Relaxed surfaces of Ti9N8Zn2CdHg (P3m1)

Miller indices refer to the conventional cell with roughly a = 3.0 Å, c = 31.0 Å. A slab's termination, or an adsorbate's site, needn't be the most stable one. Unless it was free, the lattice is the bulk crystal's, which may come from another functional.

A (01-13) slab (5 Cd, 5 Hg, 40 N, 45 Ti and 10 Zn atoms), relaxed in r2SCAN with the first 40 atoms held:
105
Lattice="2.9978 0 0 -1.4989 31.9682 0 0 0 27.1333" pbc="T T F"
N 1.499 8.528 11.327
N 1.499 22.809 11.309
Ti 1.499 29.17 11.495
N 0 3.558 11.683
Hg 0 17.177 11.831
Ti 0 24.209 11.849
Ti 0 9.816 11.896
N 0 30.577 12.034
Ti 1.499 4.934 12.23
Zn 1.499 12.111 12.211
N 1.499 25.624 12.386
Ti 0 0 12.577
N 0 6.344 12.768
Zn 0 19.861 12.941
Ti 0 27.035 12.924
N 1.499 1.392 13.119
Ti 1.499 7.76 13.304
Cd 1.499 14.778 13.326
Ti 1.499 22.151 13.258
N 1.499 28.411 13.47
Ti 0 2.798 13.658
N 0 9.16 13.845
N 0 23.441 13.826
Ti 0 29.803 14.013
N 1.499 4.19 14.201
Hg 1.499 17.81 14.349
Ti 1.499 10.448 14.414
Ti 1.499 24.842 14.367
N 1.499 31.209 14.552
Ti 0 5.567 14.747
Zn 0 12.743 14.729
N 0 26.257 14.904
Ti 1.499 0.633 15.095
N 1.499 6.976 15.286
Ti 1.499 27.668 15.442
Zn 1.499 20.494 15.459
N 0 2.025 15.637
Ti 0 8.392 15.822
Cd 0 15.41 15.844
Ti 0 22.784 15.776
N 1.499 24.58 7.547
Ti 1.499 30.835 7.768
N 0 5.321 7.93
Ti 0 25.656 8.004
N 1.499 0.157 8.054
Cd 1.499 13.244 8.21
Zn 0 18.554 8.329
Ti 1.499 6.415 8.397
Ti 1.499 20.833 8.441
N 1.499 27.208 8.452
Hg 1.499 16.205 8.63
Ti 0 1.487 8.773
N 0 7.99 8.8
N 0 22.103 8.765
Ti 0 28.462 8.992
N 1.499 2.888 9.164
Ti 1.499 23.526 9.215
Ti 1.499 9.139 9.402
Ti 0 4.254 9.542
N 1.499 29.95 9.515
Zn 0 11.478 9.786
N 0 24.985 9.867
Ti 0 31.333 10.109
N 1.499 5.696 10.238
Ti 1.499 26.405 10.465
N 0 0.776 10.629
Zn 1.499 19.187 10.615
Ti 0 7.145 10.841
Cd 0 14.259 10.752
Ti 0 21.502 10.795
N 0 27.787 10.947
Ti 1.499 2.174 11.204
N 0 29.032 15.987
Ti 1.499 3.414 16.118
N 1.499 24.065 16.335
N 1.499 9.775 16.365
Ti 1.499 30.416 16.461
N 0 4.812 16.691
Ti 0 25.472 16.841
Ti 0 11.1 16.918
Zn 1.499 13.382 17.099
N 0 31.858 17.081
Ti 1.499 6.226 17.226
N 1.499 26.893 17.412
Hg 0 18.47 17.473
Ti 0 1.333 17.784
N 0 7.602 17.807
Zn 0 21.093 17.798
Ti 0 28.37 17.943
N 1.499 2.701 18.155
Ti 1.499 9.061 18.317
Ti 1.499 23.453 18.281
Ti 0 4.099 18.546
Cd 1.499 16.118 18.537
N 1.499 29.617 18.5
N 0 24.696 18.924
Ti 0 31.139 18.918
N 0 10.39 18.955
Ti 1.499 26.042 19.175
N 1.499 5.432 19.277
Ti 1.499 11.665 19.284
N 0 0.277 19.389
Zn 0 13.925 19.442
Ti 0 6.713 19.569
Hg 1.499 21.343 20.423
